Relaxed surfaces of TiIrGa5 (P4/mmm)

Miller indices refer to the conventional cell with roughly a = 4.1 Å, c = 6.5 Å. A slab's termination, or an adsorbate's site, needn't be the most stable one. Unless it was free, the lattice is the bulk crystal's, which may come from another functional.

A (100) slab (40 Ga, 8 Ir and 8 Ti atoms), relaxed in r2SCAN:
56
Lattice="4.1704 0 0 0 13.0075 0 0 0 31.3815" pbc="T T F"
Ga 0 4.75 7.322
Ga 2.085 6.504 7.319
Ga 0 8.257 7.322
Ga 2.085 1.791 9.093
Ga 2.085 11.217 9.093
Ir 0 3.174 9.313
Ga 2.085 4.606 9.312
Ga 2.085 8.402 9.312
Ir 0 9.834 9.313
Ti 0 0 9.724
Ti 0 6.504 9.737
Ga 0 4.557 11.443
Ga 0 8.45 11.443
Ga 2.085 0 11.494
Ga 0 1.897 11.482
Ga 2.085 6.504 11.545
Ga 0 11.111 11.482
Ti 0 0 13.609
Ga 2.085 1.856 13.581
Ir 0 3.264 13.578
Ga 2.085 4.656 13.612
Ti 0 6.504 13.638
Ga 2.085 8.352 13.612
Ir 0 9.743 13.578
Ga 2.085 11.152 13.581
Ga 2.085 0 15.673
Ga 0 1.869 15.681
Ga 0 4.635 15.7
Ga 2.085 6.504 15.708
Ga 0 8.373 15.7
Ga 0 11.139 15.681
Ti 0 0 17.743
Ga 2.085 1.848 17.77
Ir 0 3.239 17.804
Ga 2.085 4.648 17.801
Ti 0 6.504 17.772
Ga 2.085 8.359 17.801
Ir 0 9.768 17.804
Ga 2.085 11.16 17.77
Ga 2.085 0 19.837
Ga 0 1.947 19.938
Ga 0 4.607 19.9
Ga 2.085 6.504 19.887
Ga 0 8.401 19.9
Ga 0 11.061 19.938
Ti 0 0 21.644
Ti 0 6.504 21.657
Ga 2.085 1.898 22.07
Ir 0 3.33 22.068
Ir 0 9.678 22.068
Ga 2.085 11.11 22.07
Ga 2.085 4.713 22.289
Ga 2.085 8.294 22.289
Ga 2.085 0 24.063
Ga 0 1.754 24.06
Ga 0 11.254 24.06

A (100) slab (20 Ga, 4 Ir and 4 Ti atoms), relaxed in r2SCAN with the first 14 atoms held:
28
Lattice="4.1704 0 0 0 6.5038 0 0 0 29.2963" pbc="T T F"
Ga 2.085 0 11.52
Ga 0 1.855 11.52
Ga 0 4.649 11.52
Ti 0 0 13.606
Ga 2.085 1.855 13.606
Ir 0 3.252 13.606
Ga 2.085 4.649 13.606
Ga 2.085 0 15.691
Ga 0 1.855 15.691
Ga 0 4.649 15.691
Ti 0 0 17.776
Ga 2.085 1.855 17.776
Ir 0 3.252 17.776
Ga 2.085 4.649 17.776
Ga 2.085 0 7.229
Ga 0 1.749 7.229
Ga 0 4.755 7.229
Ga 2.085 1.837 9.299
Ga 2.085 4.667 9.299
Ir 0 3.252 9.374
Ti 0 0 9.717
Ga 2.085 0 19.875
Ga 0 1.913 19.89
Ga 0 4.591 19.89
Ti 0 0 21.639
Ir 0 3.252 21.958
Ga 2.085 1.846 22.202
Ga 2.085 4.657 22.202

A (112) slab (25 Ga, 5 Ir and 5 Ti atoms), relaxed in r2SCAN:
35
Lattice="5.8978 0 0 0 8.7797 0 0 0 23.7454" pbc="T T F"
Ga 1.439 2.412 7.158
Ga 4.459 2.412 7.158
Ga 2.949 4.768 7.337
Ga 1.461 7.198 7.392
Ga 4.436 7.198 7.392
Ir 2.949 0.465 7.564
Ti 0 4.762 7.718
Ga 1.434 0.414 9.444
Ga 4.464 0.414 9.444
Ga 0 2.791 9.666
Ir 0 7.15 9.673
Ga 1.545 5.177 9.801
Ga 4.353 5.177 9.801
Ti 2.949 2.729 9.916
Ga 1.454 7.25 11.667
Ga 4.444 7.25 11.667
Ti 0 0.856 11.873
Ga 2.949 0.856 11.873
Ir 2.949 5.246 11.873
Ga 1.454 3.242 12.078
Ga 4.444 3.242 12.078
Ti 2.949 7.763 13.829
Ga 1.545 5.314 13.944
Ga 4.353 5.314 13.944
Ir 0 3.341 14.073
Ga 0 7.7 14.079
Ga 1.434 1.298 14.302
Ga 4.464 1.298 14.302
Ti 0 5.729 16.027
Ir 2.949 1.247 16.182
Ga 1.461 3.293 16.353
Ga 4.436 3.293 16.353
Ga 2.949 5.724 16.409
Ga 1.439 8.079 16.587
Ga 4.459 8.079 16.587

A (101) slab (40 Ga, 8 Ir and 8 Ti atoms), relaxed in r2SCAN:
56
Lattice="4.1704 0 0 0 15.452 0 0 0 28.7425" pbc="T T F"
Ti 0 15.421 7.792
Ga 0 12.713 7.913
Ga 0 5.014 7.993
Ga 2.085 1.653 8.055
Ga 2.085 9.263 8.473
Ga 2.085 6.515 8.913
Ir 0 2.695 8.999
Ga 2.085 14.288 9.037
Ir 0 10.468 9.072
Ga 2.085 3.926 9.702
Ga 2.085 11.72 9.743
Ga 0 8.033 9.921
Ga 0 0.458 10.2
Ti 0 13.182 10.977
Ti 0 5.403 11.07
Ga 0 2.779 11.517
Ga 0 10.457 11.52
Ga 2.085 7.027 11.752
Ga 2.085 14.777 11.886
Ga 2.085 4.337 12.636
Ir 0 8.177 12.555
Ga 2.085 12.042 12.58
Ir 0 0.535 12.654
Ga 2.085 9.349 13.3
Ga 2.085 1.692 13.403
Ga 0 13.638 13.598
Ga 0 5.921 13.678
Ti 0 10.927 14.346
Ti 0 3.247 14.397
Ga 0 0.535 15.144
Ga 0 8.253 15.064
Ga 2.085 12.482 15.339
Ga 2.085 4.824 15.442
Ga 2.085 9.837 16.107
Ir 0 13.639 16.088
Ga 2.085 2.131 16.162
Ir 0 5.997 16.188
Ga 2.085 14.848 16.856
Ga 2.085 7.146 16.991
Ga 0 3.716 17.223
Ga 0 11.395 17.226
Ti 0 8.77 17.672
Ti 0 0.991 17.765
Ga 0 13.716 18.542
Ga 0 6.141 18.822
Ga 2.085 2.453 18.999
Ga 2.085 10.247 19.04
Ir 0 3.706 19.67
Ir 0 11.478 19.744
Ga 2.085 15.337 19.706
Ga 2.085 7.658 19.829
Ga 2.085 4.91 20.27
Ga 0 9.16 20.75
Ga 2.085 12.521 20.688
Ga 0 1.46 20.83
Ti 0 14.205 20.951
